Relaxed crystal structures

HgSnSbAs (Cc), relaxed in r2SCAN+rVV10:
{"group": "Cc", "cell": {"a": 8.946, "b": 8.951, "c": 7.609, "beta": 125.31}, "sites": [["Hg", "4a", 0, 0.1394, 0], ["Sn", "4a", 0.0223, 0.3843, 0.5001], ["Sb", "4a", 0.1361, 0.1218, 0.7497], ["As", "4a", 0.1378, 0.3771, 0.2503]]}
